Relaxed crystal structures

In2Hf3N4 (P-3m1), relaxed in r2SCAN:
{"group": "P-3m1", "cell": {"a": 3.251, "c": 16.371}, "sites": [["Hf", "1a", 0, 0, 0], ["N", "2d", "1/3", "2/3", 0.0739], ["Hf", "2d", "2/3", "1/3", 0.1721], ["N", "2c", 0, 0, 0.2201], ["In", "2d", "1/3", "2/3", 0.4113]]}

In2Hf3N4 (P-3m1), relaxed in r2SCAN:
{"group": "P-3m1", "cell": {"a": 3.23, "c": 15.014}, "sites": [["Hf", "1a", 0, 0, 0], ["N", "2d", "1/3", "2/3", 0.086], ["Hf", "2d", "2/3", "1/3", 0.181], ["N", "2c", 0, 0, 0.2451], ["In", "2c", 0, 0, 0.3963]]}

In2Hf7N8 (P-3m1), relaxed in r2SCAN:
{"group": "P-3m1", "cell": {"a": 3.221, "c": 25.588}, "sites": [["Hf", "1a", 0, 0, 0], ["N", "2d", "1/3", "2/3", 0.0505], ["Hf", "2d", "2/3", "1/3", 0.1018], ["N", "2c", 0, 0, 0.1526], ["Hf", "2d", "1/3", "2/3", 0.2018], ["N", "2d", "2/3", "1/3", 0.2535], ["Hf", "2c", 0, 0, 0.3095], ["N", "2d", "1/3", "2/3", 0.3466], ["In", "2d", "1/3", "2/3", 0.4371]]}

In2Hf7N8 (R-3m), relaxed in r2SCAN:
{"group": "R-3m", "cell": {"a": 3.218, "c": 76.277}, "sites": [["Hf", "3a", 0, 0, 0], ["N", "6c", 0, 0, 0.3503], ["Hf", "6c", 0, 0, 0.7009], ["N", "6c", 0, 0, 0.0513], ["Hf", "6c", 0, 0, 0.4012], ["N", "6c", 0, 0, 0.7519], ["Hf", "6c", 0, 0, 0.1039], ["N", "6c", 0, 0, 0.4498], ["In", "6c", 0, 0, 0.4796]]}

In2Nb5N6 (P-6m2), relaxed in r2SCAN:
{"group": "P-6m2", "cell": {"a": 3.049, "c": 20.722}, "sites": [["Nb", "1c", "1/3", "2/3", 0], ["N", "2g", 0, 0, 0.0661], ["Nb", "2i", "2/3", "1/3", 0.1335], ["N", "2g", 0, 0, 0.1967], ["Nb", "2h", "1/3", "2/3", 0.263], ["N", "2i", "2/3", "1/3", 0.316], ["In", "2i", "2/3", "1/3", 0.425]]}

In2Zr8N9 (R-3m), relaxed in r2SCAN:
{"group": "R-3m", "cell": {"a": 3.257, "c": 84.737}, "sites": [["N", "3a", 0, 0, 0], ["Zr", "6c", 0, 0, 0.682], ["N", "6c", 0, 0, 0.3644], ["Zr", "6c", 0, 0, 0.0469], ["N", "6c", 0, 0, 0.729], ["Zr", "6c", 0, 0, 0.4108], ["N", "6c", 0, 0, 0.0934], ["Zr", "6c", 0, 0, 0.7769], ["N", "6c", 0, 0, 0.455], ["In", "6c", 0, 0, 0.4816]]}

In2Ti8N9 (R-3m), relaxed in r2SCAN:
{"group": "R-3m", "cell": {"a": 3.016, "c": 79.969}, "sites": [["N", "3a", 0, 0, 0], ["Ti", "6c", 0, 0, 0.6818], ["N", "6c", 0, 0, 0.3637], ["Ti", "6c", 0, 0, 0.0457], ["N", "6c", 0, 0, 0.7274], ["Ti", "6c", 0, 0, 0.4091], ["N", "6c", 0, 0, 0.0911], ["Ti", "6c", 0, 0, 0.7742], ["N", "6c", 0, 0, 0.4528], ["In", "6c", 0, 0, 0.4806]]}

In2Zr8N9 (R-3m), relaxed in PBEsol:
{"group": "R-3m", "cell": {"a": 3.232, "c": 84.002}, "sites": [["N", "3a", 0, 0, 0], ["Zr", "6c", 0, 0, 0.6822], ["N", "6c", 0, 0, 0.3645], ["Zr", "6c", 0, 0, 0.0468], ["N", "6c", 0, 0, 0.7291], ["Zr", "6c", 0, 0, 0.411], ["N", "6c", 0, 0, 0.0935], ["Zr", "6c", 0, 0, 0.7769], ["N", "6c", 0, 0, 0.4554], ["In", "6c", 0, 0, 0.4818]]}

In2Zr8N9 (P-6m2), relaxed in r2SCAN:
{"group": "P-6m2", "cell": {"a": 3.234, "c": 28.875}, "sites": [["N", "1a", 0, 0, 0], ["Zr", "2h", "1/3", "2/3", 0.0501], ["N", "2i", "2/3", "1/3", 0.0947], ["Zr", "2g", 0, 0, 0.1392], ["N", "2h", "1/3", "2/3", 0.1897], ["Zr", "2g", 0, 0, 0.2385], ["N", "2i", "2/3", "1/3", 0.2841], ["Zr", "2h", "1/3", "2/3", 0.3333], ["N", "2g", 0, 0, 0.3683], ["In", "2g", 0, 0, 0.4454]]}

In2Hf8N9 (R-3m), relaxed in r2SCAN:
{"group": "R-3m", "cell": {"a": 3.203, "c": 84.862}, "sites": [["N", "3a", 0, 0, 0], ["Hf", "6c", 0, 0, 0.3486], ["N", "6c", 0, 0, 0.6973], ["Hf", "6c", 0, 0, 0.0469], ["N", "6c", 0, 0, 0.73], ["Hf", "6c", 0, 0, 0.4109], ["N", "6c", 0, 0, 0.0932], ["Hf", "6c", 0, 0, 0.777], ["N", "6c", 0, 0, 0.4548], ["In", "6c", 0, 0, 0.4819]]}

In3Zr8N9 (R-3m), relaxed in r2SCAN:
{"group": "R-3m", "cell": {"a": 3.256, "c": 94.055}, "sites": [["N", "3a", 0, 0, 0], ["Zr", "6c", 0, 0, 0.6806], ["N", "6c", 0, 0, 0.3613], ["Zr", "6c", 0, 0, 0.0422], ["N", "6c", 0, 0, 0.7229], ["Zr", "6c", 0, 0, 0.4032], ["N", "6c", 0, 0, 0.0841], ["Zr", "6c", 0, 0, 0.7661], ["N", "6c", 0, 0, 0.443], ["In", "6c", 0, 0, 0.4672], ["In", "3b", 0, 0, 0.5]]}

In2Zr7N8 (P-6m2), relaxed in r2SCAN:
{"group": "P-6m2", "cell": {"a": 3.234, "c": 25.876}, "sites": [["Zr", "1c", "1/3", "2/3", 0], ["N", "2g", 0, 0, 0.0545], ["Zr", "2i", "2/3", "1/3", 0.1044], ["N", "2h", "1/3", "2/3", 0.1525], ["Zr", "2g", 0, 0, 0.2072], ["N", "2h", "1/3", "2/3", 0.2609], ["Zr", "2i", "2/3", "1/3", 0.3146], ["N", "2g", 0, 0, 0.3538], ["In", "2g", 0, 0, 0.4394]]}

In2Hf7N8 (P-6m2), relaxed in r2SCAN:
{"group": "P-6m2", "cell": {"a": 3.194, "c": 25.666}, "sites": [["Hf", "1c", "1/3", "2/3", 0], ["N", "2g", 0, 0, 0.0544], ["Hf", "2i", "2/3", "1/3", 0.1041], ["N", "2h", "1/3", "2/3", 0.1517], ["Hf", "2g", 0, 0, 0.2065], ["N", "2h", "1/3", "2/3", 0.2599], ["Hf", "2i", "2/3", "1/3", 0.3137], ["N", "2g", 0, 0, 0.3529], ["In", "2g", 0, 0, 0.4395]]}

In3Zr9N10 (R-3m), relaxed in r2SCAN:
{"group": "R-3m", "cell": {"a": 3.232, "c": 102.624}, "sites": [["Zr", "3a", 0, 0, 0], ["N", "6c", 0, 0, 0.3457], ["Zr", "6c", 0, 0, 0.6928], ["N", "6c", 0, 0, 0.3733], ["Zr", "6c", 0, 0, 0.0525], ["N", "6c", 0, 0, 0.7313], ["Zr", "6c", 0, 0, 0.4118], ["N", "6c", 0, 0, 0.7587], ["Zr", "6c", 0, 0, 0.1054], ["N", "6c", 0, 0, 0.4488], ["In", "6c", 0, 0, 0.4702], ["In", "3b", 0, 0, 0.5]]}

In3Zr9N10 (P-3m1), relaxed in r2SCAN:
{"group": "P-3m1", "cell": {"a": 3.237, "c": 33.956}, "sites": [["Zr", "1a", 0, 0, 0], ["N", "2d", "1/3", "2/3", 0.0373], ["Zr", "2d", "2/3", "1/3", 0.0789], ["N", "2d", "1/3", "2/3", 0.1205], ["Zr", "2c", 0, 0, 0.1587], ["N", "2d", "2/3", "1/3", 0.1951], ["Zr", "2d", "1/3", "2/3", 0.2368], ["N", "2d", "2/3", "1/3", 0.2778], ["Zr", "2c", 0, 0, 0.3184], ["N", "2d", "1/3", "2/3", 0.3485], ["In", "2d", "1/3", "2/3", 0.4137], ["In", "1b", 0, 0, 0.5]]}
